Relaxed surfaces of Sc2V2O7 (Fd-3m)

Miller indices refer to the conventional cell with roughly a = 9.7 Å. A slab's termination, or an adsorbate's site, needn't be the most stable one. Unless it was free, the lattice is the bulk crystal's, which may come from another functional.

A (331) slab (70 O, 20 Sc and 20 V atoms, net moment 20 μB), relaxed in r2SCAN with the first 42 atoms held:
110
Lattice="6.8504 0 0 3.4252 14.9301 0 0 0 25.7952" pbc="T T F"
O 5.138 5.535 10.953
V 3.425 4.715 11.146
V 6.85 4.715 11.146
V 5.138 12.18 11.146
Sc 8.563 12.18 11.146
O 1.713 3.895 11.339
O 3.686 11.061 11.678
O 6.59 11.061 11.678
O 5.138 1.537 11.895
O 1.713 1.179 11.98
O 3.165 8.704 12.233
O 7.111 8.704 12.233
Sc 0 0 12.257
Sc 3.425 0 12.257
O 3.165 6.227 12.282
O 7.111 6.227 12.282
V 1.713 7.465 12.257
Sc 5.138 7.465 12.257
O 8.563 13.751 12.535
O 5.138 13.393 12.62
O 3.686 3.869 12.837
O 6.59 3.869 12.837
O 8.563 11.036 13.175
Sc 1.713 2.75 13.369
V 5.138 2.75 13.369
V 3.425 10.215 13.369
V 6.85 10.215 13.369
O 5.138 9.395 13.562
O 3.686 1.631 13.9
O 6.59 1.631 13.9
O 1.713 7.038 14.118
O 5.138 6.679 14.202
Sc 3.425 5.501 14.48
Sc 6.85 5.501 14.48
O 3.686 11.727 14.504
O 6.59 11.727 14.504
V 5.138 12.966 14.48
Sc 8.563 12.966 14.48
O 3.686 14.204 14.456
O 6.59 14.204 14.456
O 5.138 3.963 14.842
O 1.713 4.322 14.758
O 3.594 10.854 7.314
O 6.682 10.854 7.314
O 1.713 5.776 7.384
O 3.904 13.301 7.593
O 6.372 13.301 7.593
O 5.138 2.898 7.676
O 5.138 5.425 7.658
V 5.138 11.619 7.677
Sc 8.563 11.548 7.851
Sc 3.346 4.41 8.03
Sc 6.929 4.41 8.03
O 1.713 3.154 8.095
O 3.138 8.051 8.404
O 7.138 8.051 8.404
V 1.713 7.069 8.604
O 8.563 13.229 8.977
V 3.489 14.147 8.986
V 6.787 14.147 8.986
O 3.886 0.898 9.118
O 6.39 0.898 9.118
Sc 5.138 6.692 9.116
V 5.138 2.212 9.202
O 5.138 14.92 9.294
O 3.118 5.78 9.509
O 7.158 5.78 9.509
O 5.138 11.362 9.473
O 8.563 10.609 9.68
Sc 1.713 2.138 9.796
O 3.716 3.297 9.868
O 6.56 3.297 9.868
Sc 3.309 9.336 10.212
Sc 6.967 9.336 10.212
O 8.563 7.965 10.401
O 5.138 8.384 10.384
O 3.535 13.416 10.663
O 6.74 13.416 10.663
O 3.146 9.343 15.062
O 7.13 9.343 15.062
O 1.713 1.588 15.468
Sc 5.138 8.385 15.452
V 3.397 0.662 15.755
V 6.879 0.662 15.755
V 8.563 8.36 15.837
O 8.563 14.749 15.85
O 3.355 7.158 16.227
O 6.921 7.158 16.227
O 8.563 12.106 16.343
O 5.138 12.378 16.335
Sc 1.713 3.302 16.528
Sc 3.491 10.937 16.526
Sc 6.784 10.937 16.526
V 5.138 3.475 16.568
O 3.77 2.283 16.713
O 6.506 2.283 16.713
O 3.473 4.657 16.886
O 6.803 4.657 16.886
O 5.138 9.809 16.874
O 8.563 9.48 17.154
O 3.814 14.698 17.242
O 6.462 14.698 17.242
Sc 8.563 13.611 17.577
V 3.42 6.243 17.803
V 6.855 6.243 17.803
V 5.138 13.261 17.896
O 3.567 12.486 18.327
O 6.709 12.486 18.327
O 5.138 6.403 18.415
O 1.713 6.281 18.458

A (311) slab (56 O, 16 Sc and 16 V atoms, net moment 16 μB), relaxed in r2SCAN with the first 38 atoms held:
88
Lattice="6.8504 0 0 -3.4252 11.3601 0 0 0 28.6638" pbc="T T F"
O -0.26 3.895 11.72
O 3.686 3.895 11.72
O -1.713 9.654 12.165
O 0.26 11.125 12.451
O 3.165 11.125 12.451
O 1.713 5.68 12.562
Sc 1.713 3.615 12.927
V 5.138 3.615 12.927
O 5.138 5.523 12.895
V 0 9.295 12.927
V 3.425 9.295 12.927
O 5.138 1.706 12.959
O 1.713 1.549 13.292
O -0.26 7.465 13.403
O 3.686 7.465 13.403
O 1.713 8.935 13.689
O -0.26 3.334 14.133
O 3.686 3.334 14.133
Sc 0 1.033 14.387
Sc 3.425 1.033 14.387
V -1.713 6.713 14.387
Sc 1.713 6.713 14.387
O -0.26 10.092 14.642
O 3.686 10.092 14.642
O 1.713 4.49 15.086
O -0.26 5.961 15.372
O 3.686 5.961 15.372
O 5.138 0.516 15.483
O 1.713 0.359 15.816
V 0 4.131 15.848
V 3.425 4.131 15.848
V -1.713 9.811 15.848
Sc 1.713 9.811 15.848
O -1.713 7.903 15.88
O 1.713 7.746 16.213
O 0.26 2.301 16.324
O 3.165 2.301 16.324
O 5.138 3.772 16.61
O 5.091 0.023 7.704
O 3.024 8.767 8.718
O 0.685 3.631 8.785
O 0.201 8.771 8.836
Sc 0.236 10.864 8.833
Sc 3.119 10.881 8.825
O 4.979 3.283 9.509
O -1.752 10.687 9.584
V 1.705 8.331 9.751
V -0.087 3.012 10.032
O 1.746 6.639 10.052
V 3.455 2.915 10.222
Sc -1.574 8.667 10.243
O 1.687 10.37 10.176
O -0.278 1.141 10.252
O 3.632 1.106 10.314
O -1.713 6.704 10.509
O 1.687 2.592 10.911
O 3.127 8.439 11.209
O 0.301 8.389 11.253
Sc 1.629 0.534 11.378
V 5.128 0.432 11.534
Sc -0.083 6.274 11.633
Sc 3.45 6.395 11.575
Sc 5.248 1.57 17.132
Sc -0.016 7.164 17.15
Sc 3.474 7.277 17.107
O 3.55 9.427 17.23
O -0.268 9.328 17.319
V 1.72 1.536 17.393
O 1.605 10.927 17.598
O 0.192 5.148 17.693
O 3.179 5.149 17.698
O 0.118 0.803 18.424
Sc 5.213 4.874 18.399
O -1.77 6.929 18.529
O 2.963 0.658 18.561
O 1.695 2.98 18.641
O 1.728 7.423 18.649
V 0.169 10.438 18.714
V 3.193 10.479 18.737
V 2.464 4.36 19.171
O -2.059 9.831 19.572
O 4.041 3.972 19.768
O 1.782 10.089 19.756
V 1.623 7.154 20.309
Sc -1.853 8.05 20.251
O 1.566 5.396 20.375
O 0.087 7.744 20.848
O 3.143 7.605 20.978
